Relaxed structures from a DFT study of these cases:
- an O vacancy with added N near the interface of amorphous HfO2 on amorphous InGa3Zn2O8
- an O vacancy near the interface of amorphous HfO2 on amorphous InGa3Zn2O8

They can include metastable forms and reference structures, such as a clean host or a free molecule. Learned potentials proposed many of the starting structures, and made any amorphous part.

A periodic cell (Ga30Hf40In10NO159Zn20, charge -1), relaxed in r2SCAN:
260
Lattice="11 0 0 0 11 0 0 0 25.96" pbc="T T T"
O 6.299 8.386 0.019
Ga 0.884 4.834 0.194
O 0.64 1.318 0.37
Ga 1.826 9.339 0.555
O 4.526 5.736 0.746
O 4.291 10.98 0.66
O 0.546 8.04 0.827
O 3.464 8.449 0.916
Zn 4.779 1.881 0.983
O 10.29 5.821 0.953
In 9.736 2.437 1.087
O 7.711 9.952 1.334
Zn 7.294 0.849 1.718
O 1.846 5.501 1.682
O 7.189 5.856 1.711
Zn 7.09 7.962 1.793
In 9.801 9.805 1.827
O 1.055 10.358 1.933
Ga 1.411 1.291 2.12
O 6.23 2.616 2.14
Zn 5.718 4.568 2.083
Ga 4.515 9.77 2.093
O 3.167 2.022 2.173
Ga 0.521 6.764 2.275
O 9.043 7.769 2.339
O 0.595 3.031 2.373
O 9.355 0.858 2.465
Ga 8.901 5.607 2.538
In 3.481 6.762 2.47
O 8.903 3.719 2.559
Zn 2.642 3.834 2.697
O 5.243 8.077 2.866
O 5.78 0.058 2.977
O 1.72 7.853 3.159
O 4.248 4.894 3.377
O 3.357 10.166 3.476
Zn 7.557 2.864 3.635
O 10.597 5.793 3.564
Zn 4.061 1.011 3.71
Ga 1.516 9.665 3.728
Ga 0.168 4.062 3.882
O 10.315 9.642 3.974
O 1.186 0.765 4.052
O 8.174 6.051 4.292
In 10.097 0.799 4.5
In 9.071 7.95 4.494
Ga 6.758 10.66 4.466
O 1.902 4.264 4.555
Ga 5.464 7.888 4.721
O 7.116 8.895 4.686
O 8.029 0.992 4.921
O 3.477 6.895 4.871
O 10.246 2.968 5.035
O 6.595 3.569 5.093
Ga 3.467 5.046 5.159
O 3.688 1.993 5.259
Ga 7.219 5.191 5.565
O 1.63 9.33 5.581
O 5.905 6.447 5.732
O 5.87 0.267 5.954
In 1.905 1.274 6.014
Ga 2.763 8.031 6.113
Zn 5.067 2.905 6.193
O 4.575 8.706 6.322
O 9.753 7.91 6.449
O 10.834 0.339 6.532
Zn 0.034 9.324 6.686
Ga 7.478 1.125 6.764
Ga 10.436 3.416 6.81
O 4.071 4.54 6.829
Ga 4.738 10.398 7.09
O 1.05 2.667 7.32
O 7.955 5.184 7.274
O 10.535 5.169 7.276
O 3.03 0.037 7.381
Zn 5.653 7.239 7.433
O 6.329 2.328 7.572
O 9.095 2.32 7.572
Ga 9.107 6.637 7.621
O 2.008 7.469 7.688
O 8.343 10.762 7.755
Ga 9.961 0.63 8.204
O 7.417 7.666 8.197
Zn 0.901 5.915 8.281
O 5.806 10.414 8.562
In 7.692 3.615 8.718
O 0.378 9.871 8.652
Ga 4.192 4.695 8.765
Ga 7.439 9.431 8.828
O 4.52 6.697 8.888
Ga 2.194 10.389 8.903
Zn 1.761 2.685 9.034
O 3.765 2.892 9.111
Zn 5.535 1.499 9.17
O 10.184 6.941 9.207
Ga 2.822 7.43 9.426
O 5.99 4.663 9.483
O 3.456 9.208 9.539
O 2.34 5.512 9.57
O 1.978 0.821 9.987
O 9.967 1.017 10.033
Ga 10.686 8.75 10.018
O 7.211 2.05 10.099
O 8.901 9.404 10.128
In 6.313 6.624 10.202
O 8.827 4.189 10.477
O 6.375 8.815 10.452
O 1.323 7.91 10.581
O 4.832 0.688 10.728
Ga 9.533 5.894 10.683
Ga 4.838 9.877 10.689
O 1.125 3.207 10.756
Ga 8.342 0.895 10.97
Zn 0.547 0.511 11.192
In 3.42 2.1 11.166
O 8.146 6.922 11.164
Ga 1.852 4.89 11.406
O 3.543 4.129 11.629
Zn 7.309 3.443 11.714
O 10.969 5.38 11.669
Ga 7.88 8.86 11.68
O 0.045 9.659 11.83
O 5.159 6.583 11.921
In 10.364 3.126 12.055
O 7.54 10.729 12.152
O 4.435 9.327 12.381
O 8.554 2.011 12.472
Ga 1.116 8.111 12.483
Ga 4.913 4.906 12.554
O 2.055 6.397 12.785
O 2.98 1.1 12.918
O 0.17 1.291 12.932
N 6.139 3.655 13.144
Zn 5.653 8.019 13.179
O 1.25 3.802 13.328
O 10.564 7.476 13.392
O 7.552 8.282 13.371
Zn 10.311 10.488 13.437
Zn 3.417 10.293 13.59
O 9.627 4.256 13.743
Hf 0.175 5.568 13.84
Hf 7.344 0.958 14.03
O 2.099 8.674 14.041
Hf 1.794 2.099 14.138
O 4.207 5.258 14.323
Zn 8.965 7.629 14.502
Hf 3.129 6.907 14.637
O 8.791 10.786 14.647
O 5.679 1.824 15.028
O 4.886 7.894 14.954
Hf 5.386 3.829 15.114
O 0.206 10.459 15.152
O 6.126 10.454 15.224
O 8.493 2.196 15.307
O 1.591 5.72 15.305
O 3.007 10.852 15.409
O 3.122 2.896 15.495
O 10.004 5.96 15.595
Hf 8.886 4.198 15.691
O 7.056 5.01 15.655
O 0.652 1.899 15.806
Hf 9.914 0.835 16.064
O 8.023 7.914 16.141
Hf 1.533 9.422 16.136
Hf 4.709 0.561 16.299
Hf 6.174 8.732 16.346
O 2.661 7.641 16.578
O 10.955 8.081 16.806
O 10.965 4.036 16.951
Hf 0.621 6.163 17.03
Hf 1.872 2.972 17.164
O 5.36 3.938 17.195
O 4.717 9.729 17.474
O 9.892 10.394 17.532
O 5.469 7.167 17.594
O 6.031 1.123 17.741
O 8.437 4.286 17.682
Hf 6.764 5.533 17.833
Hf 9.07 8.475 17.809
O 3.502 1.763 17.87
O 9.557 1.843 17.858
O 2.079 10.088 17.9
O 2.154 4.828 17.99
O 7.316 9.56 18.042
Hf 3.659 8.056 18.381
O 1.046 1.754 18.646
O 8.198 6.796 18.702
Hf 5.278 2.767 18.849
Hf 10.065 3.639 18.82
O 10.751 5.741 18.876
O 1.681 7.522 19.031
Hf 10.168 0.459 19.224
Hf 2.684 0.458 19.332
Hf 6.559 10.984 19.362
O 6.127 4.678 19.531
O 3.848 6.393 19.64
O 10.116 8.387 19.59
O 6.974 2.068 19.857
Hf 1.797 5.617 19.898
O 4.663 0.908 20.028
O 3.437 9.402 20.019
O 8.871 4.492 20.229
O 0.809 10.728 20.203
O 8.472 10.798 20.168
O 0.744 3.906 20.308
O 4.154 3.412 20.441
Hf 9.45 6.455 20.424
O 9.871 2.086 20.458
Hf 0.919 8.726 20.53
O 6.217 9.768 21.019
O 2.368 1.57 21.15
Hf 4.745 5.297 21.174
Hf 7.637 3.286 21.296
O 0.401 6.747 21.285
O 8.083 7.666 21.344
Hf 0.572 2.315 21.507
O 2.672 5.576 21.738
Hf 4.408 9.029 21.846
Hf 8.179 9.605 21.854
Hf 4.211 1.988 22.01
O 6.632 4.889 22.039
O 5.317 7.168 22.004
O 10.314 9.433 21.983
O 2.315 8.416 22.102
O 6.225 2.131 22.515
O 9.127 5.659 22.453
O 4.223 10.939 22.525
O 4.237 3.956 22.91
O 8.699 2.804 22.96
Hf 7.256 6.656 22.95
O 0.475 3.473 23.128
Hf 1.656 6.746 23.064
O 0.447 0.929 23.231
O 7.255 8.686 23.527
O 8.717 10.752 23.523
Hf 10.718 10.145 23.779
Hf 9.659 4.373 23.887
O 3.18 1.694 24.033
O 0.376 8.188 23.988
O 4.293 8.9 24.014
Hf 7.11 2.186 24.401
O 3.123 6.346 24.405
O 0.334 5.774 24.511
O 5.812 5.954 24.483
Hf 3.937 10.838 24.553
O 6.081 0.29 24.683
Hf 1.278 2.174 24.656
O 8.515 6.523 24.726
Hf 4.154 4.472 24.787
O 1.923 10.27 24.949
O 8.047 3.898 25.097
Hf 7.521 9.956 25.165
O 5.433 2.992 25.404
Hf 10.217 7.337 25.397
Hf 4.652 7.444 25.364
O 10.69 3.486 25.532
O 2.346 3.812 25.479
O 9.63 9.395 25.529
Zn 7.22 5.465 25.816
O 8.212 1.253 25.889

A periodic cell (Ga30Hf40In10NO159Zn20, net moment 1 μB), relaxed in r2SCAN:
260
Lattice="11 0 0 0 11 0 0 0 25.96" pbc="T T T"
O 6.305 8.385 0.014
Ga 0.884 4.838 0.197
O 0.636 1.316 0.367
Ga 1.827 9.342 0.554
O 4.526 5.736 0.741
O 4.291 10.981 0.66
O 0.559 8.032 0.819
O 3.465 8.451 0.914
Zn 4.777 1.881 0.986
O 10.288 5.823 0.951
In 9.736 2.436 1.085
O 7.708 9.953 1.335
Zn 7.291 0.848 1.722
O 1.845 5.499 1.686
O 7.189 5.86 1.711
Zn 7.092 7.964 1.792
In 9.798 9.809 1.83
O 1.048 10.356 1.934
Ga 1.408 1.289 2.118
O 6.228 2.615 2.142
Zn 5.72 4.569 2.082
Ga 4.513 9.769 2.093
O 3.164 2.02 2.172
Ga 0.519 6.766 2.275
O 9.049 7.773 2.336
O 0.593 3.027 2.372
O 9.349 0.859 2.467
Ga 8.903 5.606 2.533
In 3.478 6.762 2.465
O 8.903 3.719 2.555
Zn 2.641 3.832 2.696
O 5.241 8.075 2.862
O 5.778 0.055 2.982
O 1.718 7.853 3.161
O 4.248 4.893 3.376
O 3.354 10.163 3.477
Zn 7.559 2.865 3.63
O 10.597 5.792 3.564
Zn 4.06 1.009 3.704
Ga 1.514 9.663 3.728
Ga 0.167 4.061 3.878
O 10.313 9.642 3.983
O 1.183 0.761 4.053
O 8.175 6.048 4.289
In 10.094 0.799 4.498
In 9.067 7.948 4.49
Ga 6.754 10.654 4.469
O 1.901 4.255 4.559
Ga 5.459 7.883 4.714
O 7.111 8.889 4.691
O 8.028 0.981 4.929
O 3.475 6.892 4.872
O 10.236 2.969 5.029
O 6.609 3.556 5.104
Ga 3.467 5.042 5.155
O 3.693 1.983 5.26
Ga 7.217 5.19 5.556
O 1.627 9.329 5.587
O 5.901 6.441 5.725
O 5.874 0.255 5.968
In 1.906 1.27 6.006
Ga 2.758 8.026 6.111
Zn 5.072 2.899 6.181
O 4.572 8.701 6.327
O 10.826 0.339 6.537
O 9.741 7.907 6.453
Zn 0.018 9.325 6.668
Ga 7.473 1.119 6.763
Ga 10.429 3.411 6.8
O 4.078 4.533 6.827
Ga 4.734 10.393 7.096
O 1.047 2.671 7.304
O 7.944 5.187 7.274
O 10.527 5.158 7.293
O 3.028 0.037 7.383
Zn 5.648 7.244 7.416
O 6.323 2.321 7.581
O 9.091 2.316 7.575
Ga 9.109 6.626 7.618
O 2.015 7.453 7.692
O 8.329 10.762 7.776
Ga 9.955 0.623 8.205
O 7.405 7.656 8.217
Zn 0.91 5.907 8.273
O 0.367 9.855 8.647
O 5.786 10.405 8.588
In 7.688 3.612 8.696
Ga 4.202 4.689 8.752
Ga 7.434 9.428 8.837
O 4.526 6.686 8.88
Ga 2.182 10.37 8.887
Zn 1.742 2.697 9.014
O 3.752 2.895 9.118
Zn 5.509 1.514 9.172
O 10.182 6.929 9.21
Ga 2.83 7.422 9.426
O 5.993 4.648 9.514
O 3.448 9.204 9.545
O 2.351 5.499 9.583
O 1.942 0.806 9.965
O 9.951 1.014 10.039
Ga 10.688 8.729 10.008
O 7.196 2.057 10.12
O 8.908 9.383 10.135
In 6.324 6.635 10.173
O 8.841 4.173 10.464
O 6.388 8.821 10.467
O 1.322 7.888 10.578
O 4.825 0.707 10.741
Ga 9.541 5.882 10.681
Ga 4.844 9.89 10.668
O 1.151 3.186 10.769
Ga 8.334 0.885 10.977
In 3.342 2.066 11.136
Zn 0.524 0.483 11.184
O 8.143 6.889 11.179
Ga 1.855 4.884 11.401
Zn 7.336 3.442 11.638
O 3.536 4.082 11.685
O 10.973 5.355 11.67
Ga 7.901 8.827 11.682
O 0.052 9.64 11.832
O 5.148 6.635 11.894
In 10.362 3.11 12.063
O 7.576 10.704 12.175
O 4.447 9.357 12.372
O 8.517 2.011 12.482
Ga 4.832 4.999 12.543
Ga 1.121 8.091 12.475
O 2.067 6.378 12.783
O 2.976 1.099 12.921
O 0.165 1.284 12.929
N 6.214 3.846 13.096
Zn 5.657 8.063 13.174
O 1.236 3.783 13.354
O 10.569 7.462 13.394
O 7.561 8.271 13.38
Zn 10.347 10.45 13.451
Zn 3.411 10.291 13.586
O 9.602 4.254 13.726
Hf 0.171 5.553 13.843
Hf 7.397 0.859 14.048
O 2.102 8.669 14.032
Hf 1.789 2.081 14.146
O 4.223 5.273 14.324
Zn 8.968 7.61 14.517
Hf 3.125 6.934 14.652
O 8.838 10.713 14.691
O 5.674 1.864 14.885
O 4.891 7.912 14.948
O 0.265 10.498 15.143
Hf 5.271 3.808 15.224
O 6.156 10.479 15.228
O 8.518 2.152 15.303
O 1.592 5.728 15.305
O 3.033 10.848 15.412
O 3.167 2.9 15.494
O 7.01 4.942 15.618
O 9.989 5.931 15.59
Hf 8.856 4.17 15.675
O 0.679 1.909 15.829
Hf 9.947 0.831 16.084
O 8.011 7.874 16.157
Hf 1.537 9.42 16.157
Hf 4.726 0.576 16.278
Hf 6.18 8.733 16.359
O 2.679 7.659 16.576
O 10.952 8.072 16.784
O 10.963 4.029 16.959
Hf 0.602 6.142 17.028
Hf 1.876 2.976 17.19
O 5.287 3.97 17.212
O 4.738 9.768 17.47
O 9.94 10.387 17.539
O 5.469 7.188 17.596
O 6.045 1.163 17.709
O 8.422 4.291 17.662
Hf 6.777 5.561 17.849
Hf 9.082 8.478 17.808
O 3.511 1.764 17.864
O 9.56 1.838 17.866
O 2.099 10.083 17.907
O 2.147 4.842 17.986
O 7.339 9.581 18.017
Hf 3.652 8.076 18.399
O 1.059 1.765 18.648
O 8.189 6.806 18.709
Hf 10.058 3.642 18.826
Hf 5.277 2.772 18.872
O 10.737 5.75 18.873
O 1.677 7.541 19.036
Hf 10.166 0.459 19.243
Hf 2.698 0.464 19.339
Hf 6.561 10.995 19.345
O 6.114 4.701 19.512
O 3.842 6.408 19.639
O 10.108 8.389 19.589
O 6.978 2.078 19.856
Hf 1.792 5.634 19.903
O 4.677 0.921 20.013
O 3.456 9.422 20.018
O 8.853 4.496 20.214
O 0.818 10.734 20.198
O 8.467 10.805 20.161
O 0.739 3.917 20.296
O 4.16 3.418 20.45
Hf 9.447 6.454 20.436
O 9.877 2.095 20.465
Hf 0.906 8.735 20.545
O 6.22 9.776 21
O 2.378 1.58 21.146
Hf 4.741 5.309 21.181
Hf 7.646 3.283 21.315
O 0.397 6.749 21.285
O 8.085 7.669 21.346
Hf 0.582 2.328 21.512
O 2.669 5.581 21.736
Hf 4.414 9.038 21.851
Hf 8.172 9.609 21.854
Hf 4.213 2 22.031
O 6.63 4.891 22.027
O 5.318 7.173 22.002
O 10.313 9.445 21.976
O 2.319 8.419 22.094
O 9.123 5.648 22.443
O 6.23 2.138 22.518
O 4.232 10.948 22.524
O 4.239 3.967 22.914
O 8.704 2.805 22.972
Hf 7.255 6.657 22.952
O 0.48 3.483 23.128
Hf 1.659 6.752 23.071
O 0.45 0.936 23.226
O 7.251 8.689 23.522
O 8.716 10.753 23.521
Hf 10.717 10.154 23.779
Hf 9.658 4.382 23.899
O 3.182 1.701 24.03
O 0.372 8.194 23.979
O 4.293 8.905 24.013
Hf 7.111 2.188 24.412
O 3.125 6.352 24.403
O 0.336 5.779 24.511
O 5.815 5.958 24.48
Hf 3.937 10.842 24.556
O 6.081 0.292 24.684
Hf 1.277 2.178 24.658
O 8.524 6.514 24.716
Hf 4.154 4.476 24.798
O 1.923 10.275 24.947
O 8.048 3.898 25.107
Hf 7.521 9.959 25.167
O 5.432 2.993 25.407
Hf 10.219 7.343 25.397
Hf 4.655 7.45 25.364
O 10.692 3.487 25.532
O 2.346 3.814 25.481
O 9.632 9.398 25.53
Zn 7.221 5.47 25.817
O 8.212 1.249 25.891

A periodic cell (Ga30Hf40In10NO159Zn20, charge +2, net moment 1 μB), relaxed in r2SCAN:
260
Lattice="11 0 0 0 11 0 0 0 25.96" pbc="T T T"
O 6.311 8.409 0.008
Ga 0.874 4.862 0.209
O 0.632 1.335 0.362
Ga 1.83 9.364 0.552
O 4.525 5.753 0.721
O 4.288 10.987 0.659
O 0.567 8.046 0.811
O 10.285 5.843 0.946
O 3.465 8.465 0.914
Zn 4.781 1.888 0.992
In 9.746 2.44 1.09
O 7.713 9.967 1.333
Zn 7.296 0.856 1.73
O 1.845 5.512 1.694
O 7.19 5.871 1.711
Zn 7.097 7.977 1.796
In 9.802 9.818 1.837
O 1.046 10.368 1.93
Ga 1.413 1.294 2.118
O 6.242 2.607 2.138
Zn 5.747 4.563 2.099
Ga 4.515 9.768 2.096
O 3.167 2.022 2.168
Ga 0.521 6.782 2.279
O 9.059 7.785 2.325
O 0.605 3.036 2.372
O 9.356 0.863 2.467
O 8.907 3.72 2.548
Ga 8.909 5.603 2.521
In 3.481 6.76 2.47
Zn 2.645 3.832 2.697
O 5.247 8.068 2.857
O 5.782 0.046 2.979
O 1.722 7.861 3.165
O 4.263 4.875 3.363
O 3.358 10.162 3.478
Zn 7.583 2.841 3.626
O 10.6 5.795 3.562
Zn 4.069 1.006 3.692
Ga 1.521 9.668 3.729
Ga 0.185 4.067 3.881
O 10.328 9.631 3.993
O 1.193 0.751 4.055
O 8.177 6.043 4.274
In 10.104 0.787 4.494
In 9.086 7.929 4.485
Ga 6.761 10.622 4.455
O 1.916 4.255 4.571
Ga 5.483 7.848 4.707
O 7.126 8.86 4.683
O 3.497 6.865 4.847
O 8.034 0.949 4.921
O 10.26 2.947 5.014
O 6.63 3.527 5.098
O 3.704 1.976 5.249
Ga 3.499 5.015 5.156
Ga 7.232 5.165 5.534
O 1.655 9.318 5.594
O 5.903 6.399 5.72
O 5.886 0.201 5.971
In 1.935 1.234 6.002
Ga 2.779 7.999 6.08
Zn 5.095 2.865 6.159
O 4.594 8.648 6.339
O 10.851 0.3 6.532
O 9.752 7.869 6.457
Zn 0.03 9.289 6.642
Ga 7.471 1.067 6.747
Ga 10.465 3.36 6.783
O 4.108 4.497 6.841
Ga 4.761 10.336 7.103
O 1.074 2.623 7.325
O 7.957 5.149 7.255
O 10.545 5.109 7.263
O 3.071 0.018 7.387
Zn 5.654 7.185 7.419
O 9.111 2.27 7.541
O 6.322 2.271 7.57
Ga 9.142 6.566 7.603
O 2.079 7.366 7.663
O 8.334 10.717 7.763
Ga 9.959 0.59 8.16
Zn 0.975 5.829 8.18
O 7.42 7.578 8.234
In 7.722 3.555 8.629
O 0.425 9.758 8.629
O 5.799 10.323 8.617
Ga 4.254 4.612 8.757
Ga 7.466 9.361 8.82
O 4.585 6.601 8.93
Ga 2.217 10.305 8.858
Zn 1.778 2.596 9.032
Zn 5.508 1.466 9.174
O 3.79 2.832 9.17
O 10.223 6.838 9.205
Ga 2.869 7.357 9.396
O 2.389 5.418 9.541
O 3.478 9.134 9.519
O 6.055 4.545 9.582
O 1.986 0.717 9.976
O 10.015 0.957 9.991
O 7.258 1.946 10.033
Ga 10.725 8.617 9.953
O 8.953 9.306 10.082
In 6.402 6.557 10.174
O 8.887 4.111 10.416
O 6.444 8.742 10.494
O 1.362 7.774 10.569
Ga 4.888 9.826 10.623
Ga 9.611 5.795 10.679
O 4.883 0.649 10.78
O 1.226 3.095 10.819
Ga 8.41 0.827 10.911
Zn 0.532 0.306 11.115
In 3.354 1.979 11.183
O 8.227 6.813 11.207
Ga 1.898 4.839 11.31
Zn 7.347 3.366 11.472
O 3.531 4.011 11.748
O 0.037 5.222 11.692
Ga 7.996 8.725 11.651
O 0.023 9.499 11.809
O 5.375 6.456 11.998
In 10.412 3.03 12.074
O 7.776 10.624 12.163
O 4.471 9.222 12.314
O 8.515 1.998 12.421
Ga 1.115 7.962 12.449
Ga 4.718 4.964 12.665
O 0.111 1.136 12.834
O 2.119 6.255 12.803
O 3.001 0.965 12.932
N 6.101 3.569 12.945
Zn 5.733 8.005 13.147
O 10.604 7.31 13.395
O 7.627 8.278 13.395
Zn 10.286 10.261 13.425
O 1.204 3.49 13.619
Zn 3.49 10.165 13.566
O 9.595 4.198 13.721
Hf 7.509 0.763 13.937
O 6.078 2.572 13.873
Hf 0.253 5.393 13.859
O 2.051 8.632 13.984
Hf 1.621 1.615 14.172
O 4.226 5.312 14.446
Zn 8.968 7.471 14.522
Hf 3.1 7.04 14.705
O 8.865 10.621 14.759
O 4.889 8.051 14.915
O 0.375 10.701 14.986
O 5.96 10.969 15.137
O 8.509 2.102 15.269
Hf 5.144 3.853 15.369
O 1.619 5.767 15.358
O 2.936 10.77 15.357
O 3.552 2.501 15.544
O 6.966 4.848 15.557
O 9.952 5.889 15.555
Hf 8.824 4.126 15.659
O 0.718 1.886 15.996
Hf 9.937 0.854 16.107
O 7.942 7.882 16.154
Hf 1.401 9.485 16.241
Hf 4.446 0.614 16.419
Hf 6.161 8.832 16.35
O 2.681 7.834 16.572
O 10.877 8.058 16.724
O 10.891 4.027 16.955
Hf 0.489 6.102 17.012
Hf 1.821 2.976 17.289
O 5.133 4.149 17.278
O 4.727 9.868 17.509
O 10.134 10.393 17.502
O 5.947 1.33 17.633
O 8.369 4.34 17.646
O 5.486 7.333 17.556
Hf 9.06 8.533 17.788
O 9.483 1.833 17.872
Hf 6.782 5.646 17.865
O 7.379 9.756 17.887
O 2.084 10.253 17.884
O 3.423 1.824 17.997
O 2.068 4.876 17.99
Hf 3.616 8.135 18.437
O 0.965 1.912 18.744
O 8.16 6.891 18.702
Hf 5.25 2.87 18.912
Hf 10.011 3.666 18.854
O 10.685 5.793 18.869
O 1.649 7.631 19.044
Hf 6.53 0.099 19.309
Hf 10.133 0.492 19.264
Hf 2.689 0.504 19.461
O 6.096 4.796 19.505
O 3.821 6.466 19.608
O 10.073 8.453 19.564
O 6.962 2.145 19.835
Hf 1.748 5.705 19.908
O 4.684 0.985 20.025
O 3.435 9.508 20.014
O 8.431 10.846 20.126
O 8.799 4.548 20.193
O 0.796 10.793 20.217
O 0.669 4.008 20.333
O 9.832 2.136 20.475
O 4.15 3.48 20.483
Hf 9.421 6.493 20.455
Hf 0.849 8.785 20.588
O 6.197 9.834 20.933
O 2.366 1.66 21.18
Hf 4.719 5.373 21.208
Hf 7.639 3.319 21.349
O 0.366 6.804 21.28
O 8.063 7.711 21.339
Hf 0.549 2.39 21.527
O 2.649 5.643 21.72
Hf 8.13 9.652 21.847
Hf 4.404 9.091 21.868
O 6.612 4.931 22.024
O 5.303 7.227 21.99
O 10.278 9.488 21.962
Hf 4.207 2.072 22.089
O 2.312 8.464 22.079
O 9.105 5.674 22.429
O 4.225 0.001 22.523
O 6.227 2.184 22.519
O 4.229 4.036 22.932
O 8.705 2.846 22.985
Hf 7.245 6.693 22.962
O 0.47 3.531 23.136
Hf 1.653 6.794 23.093
O 0.431 0.976 23.22
O 7.224 8.731 23.504
O 8.695 10.788 23.508
Hf 10.693 10.194 23.781
Hf 9.643 4.434 23.925
O 3.18 1.743 24.037
O 0.352 8.232 23.959
O 4.291 8.944 24.006
Hf 7.109 2.216 24.434
O 3.118 6.397 24.4
O 0.33 5.817 24.512
O 5.814 6.003 24.468
Hf 3.925 10.876 24.569
O 6.071 0.326 24.684
Hf 1.264 2.212 24.663
O 8.528 6.53 24.704
Hf 4.147 4.513 24.84
O 1.918 10.3 24.942
O 8.036 3.929 25.119
Hf 7.512 9.995 25.174
O 5.423 3.017 25.411
Hf 10.216 7.38 25.402
Hf 4.654 7.489 25.368
O 10.684 3.512 25.532
O 2.334 3.847 25.483
O 9.626 9.429 25.517
Zn 7.204 5.506 25.817
O 8.214 1.261 25.884
